Relaxed structures: PbTiO3/SrSnO3 on GdScO3(001)

Each layer is strained to the substrate's lattice, and an alloy is one ordered cell. In a superlattice, the layers' middles were held while the interfaces relaxed.

A superlattice of the two layers (O72Pb11Sn13Sr13Ti11), relaxed in r2SCAN:
120
Lattice="5.601 0 0 0 5.601 0 0 -0.0554 48.4815" pbc="T T T"
Pb 0.006 3.041 1.945
O 0.081 5.516 1.926
Pb 2.846 0.177 1.965
O 2.688 2.668 1.963
O 4.176 1.307 3.836
O 4.211 4.112 3.818
Ti 0.012 0.131 3.876
Ti 2.806 2.917 3.919
O 1.412 1.317 3.994
O 1.385 4.116 3.973
Pb 2.815 0.168 5.875
O 2.916 2.729 5.862
Pb 0.015 2.986 5.872
O 5.476 5.511 5.863
O 1.398 1.402 7.723
O 1.402 4.203 7.723
Ti 0 0 7.821
Ti 2.8 2.8 7.821
O 4.199 1.398 7.92
O 4.203 4.199 7.92
O 0.133 0 9.777
Pb 2.81 0 9.777
O 2.667 2.801 9.777
Pb 5.591 2.8 9.777
O 4.199 1.398 11.633
O 4.203 4.199 11.633
Ti 0 0 11.732
Ti 2.8 2.8 11.732
O 1.398 1.402 11.831
O 1.402 4.203 11.831
Pb 2.791 0 13.687
O 5.468 0 13.687
Pb 0.01 2.801 13.687
O 2.934 2.8 13.687
Ti 5.483 0.014 15.65
O 1.479 1.378 15.571
Ti 2.696 2.81 15.635
O 1.465 4.197 15.569
O 4.274 1.409 15.701
O 4.27 4.188 15.716
O 0.161 -0.01 17.609
Pb 2.582 0.056 17.607
O 2.85 2.768 17.609
Pb 5.343 2.858 17.61
O 4.254 4.207 19.523
Ti 5.495 0.025 19.575
O 1.504 1.354 19.626
O 4.276 1.398 19.554
Ti 2.669 2.816 19.574
O 1.473 4.199 19.614
Sr 2.756 0.025 21.484
O 2.958 2.813 21.526
Pb 5.467 2.87 21.513
O 5.561 5.536 21.527
Sn 0 0 23.601
O 3.883 1.08 23.626
O 1.094 1.703 23.565
Sn 2.791 2.798 23.601
O 1.725 4.521 23.572
O 4.513 3.884 23.668
O 0.061 0.004 25.672
Sr 2.792 -0.004 25.67
Sr 0.013 2.787 25.681
O 2.736 2.781 25.672
Sn 0.001 -0.013 27.743
O 4.512 1.698 27.711
Sn 2.8 2.787 27.743
O 3.89 4.498 27.7
O 1.712 1.076 27.785
O 1.089 3.876 27.777
Sr 2.813 -0.019 29.813
O 5.541 -0.02 29.813
O 2.859 2.788 29.813
Sr 5.591 2.783 29.814
O 1.087 1.692 31.849
O 1.714 4.493 31.849
Sn 0 -0.021 31.883
O 3.887 1.065 31.917
Sn 2.8 2.779 31.883
O 4.514 3.866 31.917
O 0.056 -0.026 33.958
Sr 2.79 -0.026 33.958
Sr 0.011 2.775 33.958
O 2.745 2.775 33.958
Sn 0 -0.03 36.033
O 4.514 1.684 35.999
Sn 2.8 2.771 36.033
O 3.887 4.484 35.999
O 1.714 1.057 36.067
O 1.087 3.857 36.067
Sr 2.811 -0.034 38.107
O 5.545 -0.034 38.107
O 2.856 2.766 38.107
Sr 5.59 2.766 38.107
O 1.086 1.678 40.134
O 1.714 4.478 40.135
Sn 0.002 -0.036 40.18
O 3.89 1.054 40.222
Sn 2.798 2.765 40.177
O 4.509 3.855 40.223
O 2.709 2.754 42.248
O 0.09 -0.043 42.25
Sr 2.783 -0.033 42.251
Sr 0.015 2.769 42.251
Sn 5.597 -0.043 44.323
O 4.516 1.67 44.257
Sn 2.802 2.755 44.311
O 3.887 4.471 44.256
O 1.708 1.044 44.395
O 1.09 3.849 44.391
O 2.923 2.753 46.362
Sr 5.59 2.76 46.413
Sr 2.812 5.541 46.415
O 5.483 5.544 46.405
O 1.22 1.437 48.268
O 1.493 4.302 48.284
Ti 0.014 -0.028 48.35
O 4.048 1.115 48.435
Sn 2.799 2.752 48.402
O 4.406 3.988 48.441
